Relaxed structures: amorphous Cu55La31Al14

A learned potential made each cell by melting and quenching, and DFT then relaxed it at 0 K.

A cell of the glass, with its volume free (14 Al, 55 Cu and 31 La atoms), relaxed in r2SCAN:
100
Lattice="12.709 0 0 0 12.709 0 0 0 12.709" pbc="T T T"
Al 5.747 9.343 0.007
Al 0.079 1.286 0.352
Cu 2.837 9.38 0.365
Al 3.655 1.805 0.505
Cu 6.866 11.465 0.68
La 8.785 7.388 0.753
La 6.082 4.042 0.854
La 10.704 4.016 0.939
Cu 0.942 3.355 1.298
La 9.861 12.158 1.383
Cu 5.986 0.96 1.551
La 0.546 11.052 1.626
Cu 11.309 9.013 1.67
Cu 1.333 5.731 1.982
La 4.122 11.491 2.031
Cu 1.923 1.045 2.07
Cu 8.189 2.09 2.162
Cu 1.118 8.149 2.34
Cu 6.737 9.277 2.303
Cu 11.706 6.723 2.392
La 4.047 7.558 2.353
Cu 8.331 4.571 2.562
Cu 6.763 6.683 2.575
La 3.267 3.747 3.207
Cu 12.653 4.454 3.426
Cu 5.972 2.291 3.517
La 12.362 1.655 3.813
Cu 2.243 9.663 3.827
La 7.193 11.979 3.845
Al 10.384 5.337 3.943
La 9.507 8.565 3.91
Cu 6.031 4.784 4.008
Cu 12.43 9.408 3.968
Cu 1.562 12.01 4.279
Cu 8.127 5.98 4.49
Cu 4.434 10.364 4.7
La 8.483 2.81 5.017
La 0.376 6.898 5.112
La 11.274 11.725 5.173
La 3.723 0.864 5.269
Cu 3.377 8.078 5.425
La 6.287 8.119 5.524
Al 1.178 3.843 5.6
Cu 5.669 2.978 5.837
Cu 11.394 4.068 5.77
Cu 8.684 10.081 6.222
Cu 6.883 5.107 6.34
Cu 11.129 9.116 6.325
Cu 10.553 1.593 6.399
La 3.866 5.209 6.443
La 1.905 10.106 6.702
Al 8.731 12.585 6.783
Cu 6.535 1.018 7.037
Al 0.939 0.362 7.075
Cu 12.588 2.525 7.232
La 9.432 6.379 7.208
La 5.858 10.955 7.297
Cu 2.288 2.587 7.393
Cu 2.027 7.32 7.592
Cu 4.305 8.256 7.877
Cu 12.073 10.873 7.893
Cu 4.567 2.129 8
Cu 10.408 3.598 7.966
Cu 3.236 0.002 8.111
Al 12.275 8.034 8.191
Cu 5.838 5.995 8.276
La 7.35 3.361 8.814
La 0.512 5.011 8.861
La 9.521 9.898 9.021
La 10.985 0.748 9.094
Cu 3.624 4.023 9.224
Al 7.831 12.671 9.216
Cu 1.087 11.66 9.378
Al 3.655 6.471 9.461
Cu 5.5 0.534 9.552
Al 1.811 8.321 9.836
La 6.721 7.897 9.992
Cu 12.334 9.658 10.054
La 1.819 1.675 10.174
La 3.915 10.688 10.345
Al 10.158 3.682 10.442
La 10.474 6.873 10.617
Cu 5.53 5.116 10.665
Al 4.837 2.566 10.829
Cu 6.709 11.284 10.883
Cu 9.479 11.976 11.228
Cu 8.016 5.132 11.284
Cu 12.533 3.603 11.545
Cu 3.902 7.789 11.533
Cu 1.32 10.395 11.492
Cu 12.144 12.015 11.506
Cu 10.769 1.543 11.816
La 7.736 1.54 11.9
Cu 5.027 0.199 12.02
Cu 8.327 9.883 11.994
Al 10.887 9.864 12.067
La 2.798 4.834 12.155
La 0.364 7.418 12.449
Cu 2.274 12.478 12.427
Cu 5.89 6.766 12.642

A cell of the glass, with its volume free (14 Al, 55 Cu and 31 La atoms), relaxed in r2SCAN:
100
Lattice="12.6889 0 0 0 12.6889 0 0 0 12.6889" pbc="T T T"
Al 12.435 0.546 0.212
Cu 1.521 11.573 0.21
Cu 7.068 5.612 0.45
La 12.157 9.497 0.384
Al 8.646 3.729 0.526
Cu 4.729 9.705 0.48
La 2.275 6.06 0.715
Cu 9.922 1.305 1.023
Cu 6.001 3.245 1.034
La 2.986 2.253 1.076
La 11.786 3.859 1.138
Cu 5.627 0.737 1.204
Cu 3.753 11.81 1.232
Cu 2.417 9.571 1.314
Cu 8.131 12.02 1.258
Cu 12.156 6.748 1.536
La 7.269 8.473 1.686
Cu 5.026 5.5 1.774
Cu 4.224 7.798 1.832
Cu 9.291 5.745 1.974
Cu 10.142 8.128 2.062
Cu 5.923 11.213 2.249
Cu 11.848 1.351 2.524
La 10.588 11.323 2.545
Cu 7.229 4.763 2.762
Cu 1.344 7.959 2.795
La 7.713 1.597 3.04
La 1.381 12.301 3.102
Cu 1.064 5.322 3.199
Al 4.651 0.354 3.53
Cu 0.819 2.858 3.51
Cu 7.917 10.99 3.549
Cu 3.247 6.375 3.628
Cu 11.949 8.955 3.564
Al 5.728 6.798 3.881
La 3.75 9.686 3.901
La 4.644 3.741 4.133
La 11.2 6.223 4.235
Cu 2.798 1.694 4.428
Cu 6.444 9.247 4.571
Cu 0.998 9.861 4.847
La 10.531 2.408 4.968
Cu 6.202 11.664 5.066
Cu 1.576 7.322 5.156
La 9.233 8.906 5.302
Al 8.82 12.203 5.572
La 7.86 5.029 5.677
Cu 0.838 1.66 5.816
La 1.443 4.414 6.026
Al 3.964 6.792 5.987
Cu 12.167 8.311 6.035
Cu 6.468 7.506 6.243
La 12.026 11.992 6.25
Cu 4.79 9.318 6.588
La 3.457 12.233 6.588
La 6.555 1.67 6.69
Cu 3.355 2.383 6.752
Cu 5.14 4.699 6.978
Al 11.094 4.674 7.034
La 2.009 9.132 7.533
Cu 9.63 0.819 7.694
Cu 11.762 2.32 7.826
Cu 9.742 11.064 7.803
Cu 3.014 5.693 8.045
Al 11.271 9.292 8.039
La 6.96 10.5 7.958
Al 9.205 3.21 8.056
Al 1.35 1.405 8.208
La 9.005 6.802 8.422
La 0.289 6.643 8.611
Cu 7.029 4.228 8.75
Cu 4.275 10.496 8.942
La 5.229 7.12 8.982
Cu 5.447 0.22 9.155
La 4.331 3.164 9.341
Cu 11.032 4.558 9.485
Cu 8.96 12.336 9.742
Al 7.405 1.681 9.826
La 12.309 11.779 9.915
Al 9.64 9.891 10.229
Cu 11.858 8.655 10.313
Cu 8.83 4.183 10.448
La 1.042 3.617 10.476
Cu 2.848 5.916 10.53
La 10.525 1.902 10.731
Cu 7.071 5.914 10.788
Cu 5.259 9.388 10.819
La 3.036 12.49 10.774
Al 7.49 8.38 10.974
La 2.368 8.907 11.106
Cu 6.771 3.547 11.381
Cu 0.195 6.593 11.537
La 6.772 11.553 11.605
Cu 5.348 1.605 11.658
La 9.995 6.561 11.889
Al 4.817 4.867 12.002
Cu 5.25 7.318 12.223
Cu 9.987 11.96 12.163
Cu 7.756 1.506 12.55
Cu 9.2 9.661 12.672

A cell of the glass, with its volume free (14 Al, 55 Cu and 31 La atoms), relaxed in r2SCAN:
100
Lattice="12.677 0 0 0 12.677 0 0 0 12.677" pbc="T T T"
La 7.023 7.338 0.05
Al 3.74 5.62 0.103
Cu 8.796 3.554 0.151
Al 9.255 11.915 0.269
Cu 2.304 0.343 0.733
Cu 9.794 5.804 0.692
Cu 10.566 1.531 1.052
La 12.383 11.827 1.364
Cu 3.941 7.651 1.525
La 10.27 8.652 1.517
Al 0.355 2.372 1.568
La 6.485 4.578 1.571
Cu 4.401 12.354 1.705
La 3.635 2.61 1.799
La 6.665 10.418 1.828
La 0.794 5.95 1.943
Cu 1.624 8.909 1.896
La 7.753 1.409 2.306
Cu 3.744 5.436 2.605
La 10.398 4.064 2.893
Cu 8.486 6.484 2.891
Cu 2.322 11.405 2.864
Al 9.652 11.711 2.982
Al 3.855 9.542 3.138
Cu 1.751 0.985 3.332
Cu 8.108 8.74 3.71
Cu 2.613 7.462 3.78
Al 0.988 3.334 3.935
Cu 7.344 3.839 4.113
La 5.636 6.923 4.3
Cu 4.893 4.043 4.364
Al 10.283 7.455 4.427
La 0.381 9.396 4.374
Cu 7.721 11.125 4.431
La 4.845 12.436 4.521
Cu 10.15 10.011 4.576
Cu 2.597 5.133 4.729
La 11.923 0.597 4.845
Cu 5.808 9.703 4.859
Cu 9.342 3.055 5.293
Al 8.606 5.592 5.367
Cu 1.97 11.979 5.355
Cu 3.3 9.693 5.563
La 12.172 5.411 5.744
La 3.021 2.271 6.103
Al 2.304 7.212 6.232
La 8.535 0.324 6.343
Cu 11.243 8.206 6.61
La 8.267 8.926 6.638
Al 4.269 5.385 6.792
Cu 6.169 11.165 6.793
La 6.744 3.319 6.91
Cu 10.745 10.646 6.872
Cu 6.741 6.378 7.146
Cu 1.867 4.832 7.186
Al 3.539 11.787 7.389
La 11.134 2.725 7.477
La 0.933 9.99 7.544
Cu 1.062 0.367 7.587
Cu 5.428 0.753 7.675
La 4.646 8.583 8.046
Cu 11.288 12.587 8.041
Cu 0.482 7.204 8.132
La 9.561 6.109 8.422
Cu 1.232 2.868 8.475
Cu 3.814 3.544 8.52
Cu 12.389 4.902 8.776
Cu 10.853 9.048 8.923
Cu 7.388 1.02 9.235
Cu 5.601 11.534 9.16
Cu 7.218 7.843 9.373
Cu 9.802 1.233 9.529
Cu 3.297 10.687 9.642
La 8.807 11.067 9.585
Cu 12.456 1.361 9.698
Cu 5.529 2.384 9.702
La 5.862 5.31 9.949
Al 8.368 3.208 10.034
La 2.217 5.394 9.973
La 2.929 1.092 10.144
Al 1.956 8.564 10.15
La 0.178 11.271 10.33
Cu 9.171 8.138 10.72
Al 5.974 9.615 10.763
La 11.807 7.136 11.045
Cu 8.797 5.48 11.177
Cu 4.267 7.697 11.197
Cu 10.977 0.394 11.522
La 11.421 3.509 11.549
Cu 4.221 3.464 11.566
Cu 10.678 10 11.69
Cu 8.716 1.381 11.802
La 6.025 0.061 11.864
Cu 6.625 2.832 11.893
Cu 0.611 1.31 12.028
Cu 8.128 9.909 12.067
Cu 2.056 7.456 12.388
Cu 1.784 3.726 12.506
Cu 0.331 9.233 12.544
La 3.257 10.249 12.619

A cell of the glass, with its volume free (14 Al, 55 Cu and 31 La atoms), relaxed in r2SCAN:
100
Lattice="12.6775 0 0 0 12.6775 0 0 0 12.6775" pbc="T T T"
La 11.474 4.912 0.025
La 7.8 6.684 0.037
La 12.04 10.354 0.12
Al 8.689 11.573 0.505
Cu 10.679 7.706 0.555
La 10.991 1.204 0.695
Cu 2.245 8.303 0.817
Al 8.617 3.599 0.913
Cu 2.878 1.76 1.069
La 5.37 3.385 1.239
Cu 7.752 1.282 1.307
Cu 7.174 9.696 1.268
La 5.12 11.827 1.448
La 2.28 5.226 1.45
Cu 1.305 0.038 1.999
Al 0.04 7.493 2.089
Cu 9.694 5.897 2.394
Cu 10.594 3.473 2.64
Cu 7.233 5.398 2.611
La 5.379 7.702 2.814
La 9.667 9.279 2.808
La 1.633 10.151 2.923
Cu 12.222 5.207 3.01
Cu 3.583 0.772 3.239
Cu 6.213 1.399 3.246
La 0.899 2.482 3.331
Al 11.942 12.164 3.431
Cu 2.418 7.425 3.458
La 8.597 12.484 3.531
Cu 6.719 10.241 3.698
Cu 4.078 5.479 3.852
Cu 8.226 7.073 4.191
Cu 10.952 1.594 4.318
La 8.316 3.514 4.349
Cu 5.325 12.482 4.774
Cu 11.968 10.113 4.909
Cu 6.344 5.66 4.998
La 11.154 7.151 4.981
La 4.717 2.986 5.136
Al 11.292 3.995 5.124
Cu 1.146 8.377 5.324
La 4.021 10.038 5.409
Cu 6.615 8.504 5.528
La 1.737 5.391 5.618
Cu 8.935 9.371 5.697
La 1.842 12.653 5.729
Cu 7.165 1.092 5.82
Al 4.514 6.979 5.998
Al 7.039 11.069 6.106
Cu 12.586 2.235 6.227
La 10.676 12.082 6.459
Cu 10.033 2.222 6.668
Cu 2.237 2.708 6.659
Al 0.63 9.942 7.086
Cu 5.651 5.231 7.331
La 8.294 6.727 7.309
Cu 2.619 8.181 7.337
Cu 10.894 9.115 7.305
Al 0.197 7.355 7.665
Cu 8.218 0.594 7.881
Cu 4.242 3.224 7.953
Cu 2.955 10.761 8.025
La 5.025 0.225 8.163
La 7.64 3.357 8.29
Cu 12.128 1.242 8.361
La 11.579 4.332 8.385
La 5.431 8.977 8.487
Cu 0.878 11.941 8.521
La 3.355 5.774 9.019
La 8.415 10.531 8.954
Al 11.581 10.66 9.239
La 1.938 2.144 9.512
Al 10.029 1.231 9.562
Cu 6.359 5.923 9.764
Cu 0.58 6.457 9.936
Cu 8.879 5.434 10.053
La 10.678 7.772 10.104
Cu 7.633 7.991 10.207
La 1.794 9.246 10.194
Al 5.113 3.219 10.286
Cu 2.646 12.059 10.272
Al 12.47 0.061 10.622
Cu 11.893 2.509 10.733
Cu 4.808 11.309 10.921
Cu 1.002 4.426 10.972
Cu 9.47 3.244 11.087
Cu 10.111 11.75 11.055
La 7.263 0.897 11.209
Cu 7.16 4.062 11.363
Cu 6.997 10.409 11.534
Al 4.017 1.005 11.649
Cu 2.531 6.413 11.632
Cu 4.897 5.435 11.74
Cu 3.172 3.572 11.81
La 4.835 8.511 12.048
Cu 9.095 9.374 12.127
Cu 0.348 7.406 12.236
Cu 1.546 0.192 12.313
Cu 0.94 2.579 12.554
Cu 2.678 10.742 12.633

A cell of the glass, with its volume free (14 Al, 55 Cu and 31 La atoms), relaxed in r2SCAN:
100
Lattice="12.6735 0 0 0 12.6735 0 0 0 12.6735" pbc="T T T"
Cu 9.587 9.709 0.013
La 3.207 1.49 0.127
Cu 7.089 9.237 0.28
La 11.032 0.005 0.36
Al 12.028 4.466 0.544
La 4.367 4.884 1.042
Al 5.063 8.239 1.45
Cu 10.048 5.502 1.612
La 5.297 11.542 1.672
Al 1.371 5.958 1.806
Al 8.452 10.994 1.787
Cu 10.374 3.004 1.998
Al 11.243 9.868 2.124
La 7.787 1.406 2.185
La 8.415 7.879 2.377
Cu 0.3 11.724 2.364
La 0.892 2.132 2.47
Al 11.718 7.2 2.575
Cu 12.153 4.786 2.924
Cu 5.996 3.623 3.029
Cu 3.588 6.991 2.98
La 1.745 9.099 2.989
Cu 10.788 0.625 3.13
Al 8.366 4.394 3.125
Al 4.241 1.872 3.158
Cu 2.69 12.245 3.365
Cu 9.763 10.987 3.808
Cu 10.086 6.007 4.12
Cu 7.345 11.634 4.073
La 2.65 4.537 4.408
La 5.25 9.463 4.426
La 6.081 6.052 4.701
Cu 0.06 6.267 4.749
Cu 4.892 12.492 4.661
La 10.786 3.198 4.89
Al 9.239 0.355 5.084
Cu 8.242 9.458 5.126
La 12.658 12.026 5.151
Al 2.845 1.361 5.324
La 11.237 8.733 5.291
La 6.555 2.127 5.609
Cu 8.55 4.777 5.809
Cu 0.828 2.796 6.013
Cu 8.924 7.176 5.951
Al 3.088 11.288 6.005
Cu 9.677 11.038 6.387
La 2.323 7.792 6.494
Cu 10.846 5.771 6.588
Cu 6.888 8.136 6.666
Cu 11.006 1.082 6.838
Al 0.544 5.167 6.95
La 6.64 11.291 7.097
Cu 4.267 0.644 7.272
Cu 6.656 4.464 7.381
Cu 4.777 8.87 7.432
Cu 1.044 10.383 7.41
Cu 8.736 0.523 7.554
Cu 9.025 3.053 7.647
Cu 11.478 3.392 7.623
Cu 8.915 8.948 7.689
Cu 5.488 6.498 7.798
La 3.602 3.95 7.872
Cu 11.491 11.407 7.873
La 1.275 0.964 8.095
La 11.712 8.296 8.437
La 8.758 5.927 8.806
Cu 9.216 11.039 8.84
Cu 1.502 6.411 9.019
Cu 3.716 7.376 9.201
La 3.474 10.816 9.247
La 6.602 2.044 9.328
La 10.715 0.965 9.736
Cu 3.838 1.147 9.795
Cu 1.495 8.768 9.757
Al 0.305 10.98 9.785
La 6.52 8.548 9.919
La 12.414 4.464 10.042
Cu 9.338 3.484 10.133
Al 5.401 5.574 10.213
Cu 9.375 8.867 10.235
Cu 2.123 2.747 10.482
Cu 2.936 4.997 10.494
Cu 10.795 10.688 10.746
Cu 1.171 0.372 10.9
Cu 4.626 3.33 10.978
La 7.681 11.663 11.337
Cu 4.786 12.179 11.434
Cu 10.125 5.419 11.742
Cu 8.489 1.722 11.767
Cu 0.221 2.297 12.026
La 2.823 7.37 11.958
Cu 8.622 7.352 11.998
Cu 4.765 9.788 12.054
Cu 6.024 1.595 12.215
Cu 10.475 2.941 12.209
La 11.8 7.786 12.174
Cu 6.099 7.003 12.282
Cu 1.663 4.365 12.519
La 7.562 4.405 12.58
La 1.728 10.802 12.588

A cell of the glass, with its volume free (14 Al, 55 Cu and 31 La atoms), relaxed in r2SCAN:
100
Lattice="12.6799 0 0 0 12.6799 0 0 0 12.6799" pbc="T T T"
La 11.228 4.827 0.058
Cu 2.146 12.522 0.059
La 7.514 10.833 0.339
Al 0.232 1.733 0.453
La 0.954 9.677 0.647
La 3.571 2.601 0.787
La 7.458 4.741 0.767
Al 6.174 7.855 0.835
Cu 11.431 7.867 0.978
Cu 8.248 1.771 1.349
Cu 10.633 2.276 1.39
La 1.818 6.08 1.365
Cu 12.373 12.263 1.37
Cu 4.125 12.148 1.543
Cu 10.875 10.273 1.693
Cu 3.817 8.235 1.755
Cu 4.774 5.839 1.865
Cu 5.628 10.054 2.188
Al 1.784 0.108 2.484
La 8.985 8.17 2.642
Al 11.659 6.33 2.87
La 6.229 0.747 3.207
Al 9.118 3.021 3.21
La 0.085 3.101 3.319
Cu 5.968 7.712 3.298
Cu 0.23 10.935 3.406
Cu 9.483 5.362 3.489
Cu 1.681 8.243 3.474
Cu 11.982 8.695 3.476
La 10.223 12.587 3.463
Cu 3.088 1.755 3.616
Al 3.246 4.234 3.574
Al 3.738 6.923 3.976
La 3.479 10.367 4
La 6.414 4.696 4.162
La 7.067 9.906 4.927
Cu 10.548 6.992 5.074
Cu 8.353 1.733 5.167
Cu 8.057 6.969 5.154
Cu 3.77 0.252 5.304
Cu 4.589 2.632 5.347
La 0.778 5.959 5.391
Cu 0.777 9.598 5.468
Cu 2.209 3.064 5.654
La 0.754 0.126 5.823
Cu 3.649 5.28 5.805
Cu 5.619 7.293 5.787
La 10.613 9.781 6.016
Cu 8.933 12.235 6.09
Cu 10.649 1.326 6.15
Cu 12.371 3.039 6.174
La 9.598 4.317 6.391
Cu 6.843 2.954 6.617
La 2.938 8.095 6.866
La 6.142 0.051 6.975
Cu 6.843 5.462 7.039
Cu 5.526 9.479 7.346
Cu 3.169 1.295 7.376
Cu 8.685 1.581 7.705
Cu 0.247 10.15 7.935
La 7.947 7.956 8.045
Cu 8.152 10.837 7.973
La 2.967 11.026 7.965
La 4.615 3.97 8.09
Cu 11.094 2.521 8.299
Cu 5.232 6.806 8.358
La 12.088 7.243 8.352
La 1.293 3.368 8.491
La 10.729 12.264 8.788
Cu 2.63 6.143 8.856
Cu 6.619 2.079 9.023
Cu 1.034 0.281 9.066
Cu 10.45 9.405 9.307
Cu 9.509 5.62 9.354
Cu 4.396 8.779 9.467
Cu 6.109 10.584 9.486
Cu 11.622 4.514 9.826
Al 6.996 5.6 9.877
Al 7.557 12.559 10.024
Al 1.931 8.556 10.12
La 4.334 0.688 10.307
Cu 12.553 9.997 10.325
La 8.85 2.942 10.408
Cu 8.457 10.215 10.385
Al 11.93 2.057 10.637
Cu 1.906 11.177 10.638
Al 1.055 5.799 10.7
Cu 3.156 3.82 10.757
Cu 6.536 8.414 10.881
Al 5.676 3.482 11.023
Cu 1.684 1.572 11.054
La 4.268 6.472 11.352
Cu 12.396 7.73 11.419
Cu 0.005 12.381 11.423
La 9.251 7.479 11.534
Cu 10.727 9.902 11.907
Cu 1.06 3.72 11.96
La 4.294 10.29 12.006
La 9.966 0.102 12.353
Al 6.618 1.315 12.38
